Relaxed surfaces of AgGa3 (Pmm2)

Miller indices refer to the conventional cell with roughly a = 2.9 Å, b = 2.9 Å, c = 8.3 Å. A slab's termination, or an adsorbate's site, needn't be the most stable one. Unless it was free, the lattice is the bulk crystal's, which may come from another functional.

A (102) slab (14 Ag and 42 Ga atoms), relaxed in r2SCAN+rVV10 with the first 24 atoms held:
56
Lattice="2.8963 0 0 0 20.2639 0 0 0 28.8855" pbc="T T F"
Ga 0 2.322 11.996
Ga 1.448 7.381 11.99
Ga 0 12.454 11.996
Ga 1.448 17.513 11.99
Ag 0 5.009 12.105
Ga 1.448 10.045 12.084
Ag 0 15.141 12.105
Ga 1.448 20.177 12.084
Ga 0 0.614 14.391
Ga 1.448 5.672 14.385
Ga 0 10.746 14.391
Ga 1.448 15.804 14.385
Ag 0 3.3 14.5
Ga 1.448 8.337 14.479
Ag 0 13.432 14.5
Ga 1.448 18.469 14.479
Ga 1.448 3.964 16.78
Ga 0 9.037 16.786
Ga 1.448 14.096 16.78
Ga 0 19.169 16.786
Ag 0 1.592 16.895
Ga 1.448 6.628 16.874
Ag 0 11.724 16.895
Ga 1.448 16.76 16.874
Ga 1.452 0.636 7.168
Ga 0.006 5.686 7.204
Ag 0.003 18.591 7.165
Ga 1.456 3.276 7.285
Ag 2.895 8.449 7.346
Ga 1.449 10.817 7.257
Ga 1.452 13.491 7.341
Ga 1.45 16.207 7.272
Ga 0.004 4.075 9.588
Ga 1.447 9.121 9.627
Ga 1.451 19.229 9.572
Ga 1.451 1.658 9.684
Ag 2.896 6.748 9.717
Ga 1.448 11.865 9.729
Ag 0.004 16.906 9.665
Ga 1.453 14.562 9.793
Ga 2.896 7.388 19.08
Ga 0 17.522 19.091
Ga 1.447 2.229 19.26
Ga 1.448 4.914 19.288
Ag 0.003 10.049 19.303
Ga 1.449 12.365 19.267
Ga 1.45 15.05 19.294
Ag 2.893 20.179 19.304
Ag 1.451 8.352 21.325
Ag 1.443 18.487 21.336
Ga 0 3.165 21.498
Ga 2.894 13.3 21.511
Ga 0 5.866 21.553
Ga 0 15.997 21.569
Ga 2.887 0.54 21.959
Ga 0.007 10.672 21.957

A (103) slab (7 Ag and 21 Ga atoms), relaxed in r2SCAN+rVV10 with the first 10 atoms held:
28
Lattice="2.8963 0 0 0 12.0804 0 0 0 27.8414" pbc="T T F"
Ga 0 0.873 11.609
Ag 0 3.485 12.249
Ga 1.448 5.832 12.606
Ga 1.448 8.425 13.226
Ga 0 10.804 13.617
Ag 0 1.335 14.257
Ga 1.448 3.683 14.615
Ga 1.448 6.275 15.235
Ga 0 8.654 15.626
Ag 0 11.266 16.266
Ga 1.465 2.601 7.313
Ga 1.453 5.288 7.825
Ag 0.007 7.683 8.117
Ga 1.455 10.012 8.573
Ga 1.448 0.578 9.138
Ga 1.447 3.287 9.893
Ag 0.002 5.664 10.294
Ga 1.452 7.966 10.553
Ga 1.45 10.542 11.225
Ga 1.445 1.566 16.651
Ga 1.451 4.229 17.244
Ga 0.003 6.718 17.713
Ag 1.447 9.283 17.845
Ga 2.893 1.65 18.986
Ga 2.892 11.15 19.363
Ga 0.004 4.204 19.63
Ag 1.451 6.468 20.143
Ga 0.001 8.766 20.386

A (011) slab (6 Ag and 18 Ga atoms), relaxed in r2SCAN+rVV10 with the first 8 atoms held:
24
Lattice="2.9421 0 0 0 8.7419 0 0 0 28.8125" pbc="T T F"
Ga 1.471 0.637 12.666
Ga 1.471 4.999 12.669
Ag 0 2.875 13.414
Ga 0 7.281 13.402
Ga 1.471 1.596 15.398
Ga 1.471 5.959 15.401
Ag 0 3.835 16.147
Ga 0 8.24 16.135
Ga 1.471 7.393 7.228
Ag 0 0.849 7.75
Ga 1.471 3.056 7.706
Ga 0 5.311 7.999
Ga 1.471 8.428 9.916
Ga 1.471 4.07 10.198
Ag 0 1.866 10.611
Ga 0 6.348 10.607
Ga 1.471 7.041 18.184
Ga 1.471 2.63 18.273
Ag 0 4.9 18.779
Ga 0 0.466 18.943
Ga 1.471 3.791 20.967
Ga 1.471 8.154 21.297
Ga 0 1.629 21.436
Ag 0 5.957 21.488

A (101) slab (12 Ag and 36 Ga atoms), relaxed in r2SCAN+rVV10 with the first 20 atoms held:
48
Lattice="2.8963 0 0 0 17.5144 0 0 0 30.2827" pbc="T T F"
Ga 0 4.17 11.998
Ga 0 12.927 11.998
Ga 1.448 1.877 12.742
Ga 1.448 10.634 12.742
Ga 1.448 8.045 13.381
Ga 1.448 16.803 13.381
Ag 0 5.795 14.14
Ag 0 14.552 14.14
Ga 0 3.181 14.769
Ga 0 11.938 14.769
Ga 1.448 0.888 15.513
Ga 1.448 9.645 15.513
Ga 1.448 7.057 16.152
Ga 1.448 15.814 16.152
Ag 0 4.807 16.911
Ag 0 13.564 16.911
Ga 0 2.193 17.541
Ga 0 10.95 17.541
Ga 1.448 8.657 18.284
Ga 1.448 17.414 18.284
Ga 1.443 3.816 7.341
Ga 1.453 12.574 7.34
Ga 1.446 1.29 8.003
Ga 1.446 10.048 8.001
Ag 2.892 7.847 8.492
Ag 2.894 16.603 8.494
Ga 1.446 5.671 9.163
Ga 1.446 14.427 9.163
Ga 1.45 3.05 10.02
Ga 1.444 11.806 10.02
Ga 1.44 0.315 10.646
Ga 1.456 9.073 10.645
Ag 0.002 6.769 11.339
Ag 2.894 15.526 11.34
Ga 1.449 6.147 18.974
Ga 1.446 14.905 18.975
Ag 0.002 3.912 19.611
Ag 2.893 12.668 19.611
Ga 0 1.299 20.269
Ga 2.896 10.055 20.27
Ga 1.45 7.844 21.257
Ga 1.446 16.6 21.257
Ga 1.449 5.34 21.706
Ga 1.447 14.096 21.706
Ag 0 3.235 22.431
Ag 2.896 11.991 22.431
Ga 1.448 1.047 22.908
Ga 1.448 9.804 22.91
